Relaxed point defects in HgSnCu2S4 (I-42m)

Each is one defect in a periodic cell, named by the atoms that it adds and removes. Nearby atoms may have rearranged, and its site needn't be the most stable one. Unless it was free, the lattice is the bulk crystal's, which may come from another functional.

Sn in place of one Cu atom (Cu11Hg6S24Sn7, charge +2, atomic moments summing to 0.8 μB), loosely relaxed in r2SCAN+rVV10:
48
Lattice="2.7808 -8.3423 -5.4388 2.7808 8.3423 -5.4388 8.3423 -2.7808 5.4388" pbc="T T T"
Cu 5.559 -2.793 -8.152
Sn 5.533 2.775 -8.152
Cu 8.327 -0.058 -8.125
S 4.219 -4.251 -7.007
S 6.88 -1.358 -6.967
S 4.017 1.161 -6.786
Hg 2.919 -2.646 -5.567
Sn 5.653 -5.527 -5.532
Sn 11.05 -0.048 -5.529
Hg 8.363 -2.797 -5.426
Sn 5.612 -0.072 -5.354
Sn 5.53 5.643 -5.359
Hg 8.481 2.669 -5.297
S 4.345 -7.065 -4.098
S 6.901 -4.235 -3.899
S 12.447 -4.245 -3.883
S 9.778 -1.315 -3.905
S 6.891 1.351 -3.87
S 4.249 4.232 -3.87
S 4.226 -1.368 -3.845
Cu 11.047 -2.826 -2.76
Cu 8.325 -5.595 -2.748
Cu 5.654 -2.747 -2.724
Cu 2.786 -0.008 -2.716
Cu 8.354 0.02 -2.726
Cu 5.573 2.789 -2.695
Cu 11.091 2.842 -2.667
Cu 8.338 5.563 -2.704
S 9.688 -9.651 -1.588
S 6.96 -7.004 -1.588
S 9.623 -4.151 -1.569
S 1.473 -1.452 -1.552
S 4.15 1.418 -1.578
S 7.052 -1.413 -1.532
S 9.671 1.464 -1.544
S 7.009 4.125 -1.544
S 4.297 -3.975 -1.37
Hg 10.962 5.439 -0.116
Sn 8.357 -2.78 -0.012
Hg 5.571 -0.016 0.003
Sn 8.312 2.781 -0.002
Hg 10.988 0.144 0.14
S 9.522 -6.814 1.354
S 7.002 1.439 1.53
S 7.009 -4.067 1.556
S 9.682 -1.475 1.559
S 4.145 -1.426 1.57
Cu 8.358 0.004 2.669

Sn in place of one Hg atom (Cu12Hg5S24Sn7, charge +2), loosely relaxed in r2SCAN+rVV10:
48
Lattice="2.7808 -8.3423 -5.4388 2.7808 8.3423 -5.4388 8.3423 -2.7808 5.4388" pbc="T T T"
Cu 5.551 -2.748 -8.175
Cu 8.317 0.004 -8.157
Cu 5.556 2.759 -8.163
S 4.207 -4.209 -7.016
S 6.879 -1.325 -6.963
S 4.226 1.325 -6.974
Sn 5.598 -5.504 -5.521
Hg 8.319 -2.786 -5.424
Hg 2.791 -2.749 -5.436
Sn 5.553 0.01 -5.417
Sn 11.061 0.04 -5.388
Hg 2.778 2.761 -5.427
Hg 8.327 2.777 -5.429
Sn 5.603 5.5 -5.388
S 4.171 -6.935 -3.971
S 12.504 -4.166 -3.96
S 6.868 -4.249 -3.886
S 9.775 -1.354 -3.889
S 4.215 -1.335 -3.887
S 6.902 1.34 -3.891
S 4.207 4.222 -3.886
Cu 8.333 -5.563 -2.722
Cu 5.565 -2.785 -2.718
Cu 11.13 -2.793 -2.718
Cu 2.769 -0.011 -2.712
Cu 8.342 -0.008 -2.717
Cu 5.556 2.773 -2.715
S 7.006 -7.018 -1.571
S 4.101 -4.114 -1.568
S 9.679 -4.127 -1.568
S 7.003 -1.45 -1.556
S 9.698 1.438 -1.556
S 9.717 -9.725 -1.477
S 1.407 -1.406 -1.484
S 4.123 1.422 -1.545
S 6.994 4.122 -1.538
Sn 8.319 2.736 -0.061
Sn 8.349 -2.773 -0.033
Hg 5.594 -0.017 0.003
S 9.689 -6.995 1.542
S 7.009 -4.111 1.512
S 9.669 -1.456 1.539
S 4.127 -1.434 1.556
S 7.024 1.456 1.553
Cu 8.352 -5.54 2.715
Cu 5.573 -2.783 2.725
Cu 8.332 -0.019 2.725
Sn 8.347 -2.792 5.422

Hg in place of one Cu atom (Cu23Hg13S48Sn12, charge +1), relaxed in r2SCAN+rVV10:
96
Lattice="-8.3423 -8.3423 -5.4388 8.3423 -8.3423 -5.4388 5.5615 -5.5615 10.8775" pbc="T T T"
S 1.578 -15.402 -9.488
Hg 0.005 -13.904 -8.145
S 1.513 -12.32 -6.831
Sn -0.012 -11.069 -5.39
Sn 5.557 -11.14 -5.445
Hg 2.77 -8.357 -5.436
Hg 2.873 -13.998 -5.348
S 4.219 -17.994 -3.904
S 1.31 -15.351 -3.881
S -1.306 -12.461 -3.878
S 4.239 -12.443 -3.872
S -4.189 -9.826 -3.904
S 1.337 -9.767 -3.863
S 6.89 -9.808 -3.899
S -1.325 -6.905 -3.892
S 4.229 -6.897 -3.903
Cu 5.483 -8.423 -2.756
Cu 2.758 -16.696 -2.714
Cu -0.009 -13.922 -2.679
Cu 5.578 -13.892 -2.69
Cu 2.753 -11.151 -2.719
Cu -2.748 -11.132 -2.69
Cu 8.34 -11.143 -2.726
Cu -5.512 -8.418 -2.69
Cu 0.016 -8.322 -2.682
Cu -2.787 -5.578 -2.739
Cu 2.774 -5.563 -2.745
S 4.132 -20.754 -1.559
S 4.094 -15.229 -1.566
S -1.457 -4.126 -1.55
S -4.105 -12.569 -1.54
S 1.437 -12.584 -1.531
S 7.017 -12.564 -1.525
S -1.428 -9.672 -1.531
S 4.072 -9.709 -1.526
S 9.67 -9.69 -1.539
S -4.105 -7.024 -1.548
S 1.458 -6.983 -1.529
S 4.094 -4.11 -1.542
S 6.832 -7.144 -1.397
Hg 5.653 -16.593 -0.087
Sn -2.775 -13.906 0.001
Sn 2.786 -13.902 0.002
Sn 8.366 -13.885 0.005
Hg -5.538 -11.126 -0.002
Hg 0.012 -11.124 0.008
Hg 5.557 -11.122 -0.004
Sn 8.352 -8.4 0.047
Sn -2.758 -8.341 0.003
Sn 2.779 -8.33 0.006
Hg 0 -5.543 0.003
Sn 2.768 -2.77 0.002
Hg 5.467 -5.47 0.095
S 3.989 -17.955 1.406
S 1.42 -15.216 1.526
S 7.031 -15.222 1.544
S -1.459 -12.555 1.536
S 4.123 -12.578 1.535
S 9.687 -12.55 1.544
S 1.447 -9.668 1.536
S -1.451 -6.987 1.542
S 1.458 -4.115 1.547
S 6.993 -9.701 1.561
S 4.104 -7.024 1.576
Cu 8.433 -16.621 2.694
Cu -0.024 -13.898 2.698
Cu 5.554 -13.917 2.713
Cu 11.151 -13.869 2.703
Cu 8.318 -11.156 2.725
Cu -2.776 -11.087 2.686
Cu 2.781 -11.128 2.686
Cu 5.544 -8.377 2.736
Cu 0.008 -8.317 2.69
Cu 2.781 -5.559 2.747
Cu 2.721 -16.616 2.773
S 4.226 -15.343 3.913
S 9.836 -15.301 3.909
S 1.346 -12.467 3.863
S 6.886 -12.481 3.907
S -1.318 -9.783 3.869
S 4.21 -9.814 3.904
S 9.755 -9.796 3.882
S 1.331 -6.896 3.903
S 6.877 -6.912 3.9
Hg 2.764 -13.879 5.448
Sn 0.052 -11.1 5.384
Sn 5.559 -11.136 5.438
Sn 11.078 -11.132 5.4
Hg 2.799 -8.326 5.429
Hg 8.336 -8.343 5.438
S 1.343 -9.789 6.969
S 6.888 -9.795 6.967
S 4.232 -6.888 6.982
Cu 5.544 -8.365 8.142
S 7.008 -7.023 9.306
Hg 5.465 -5.645 10.784
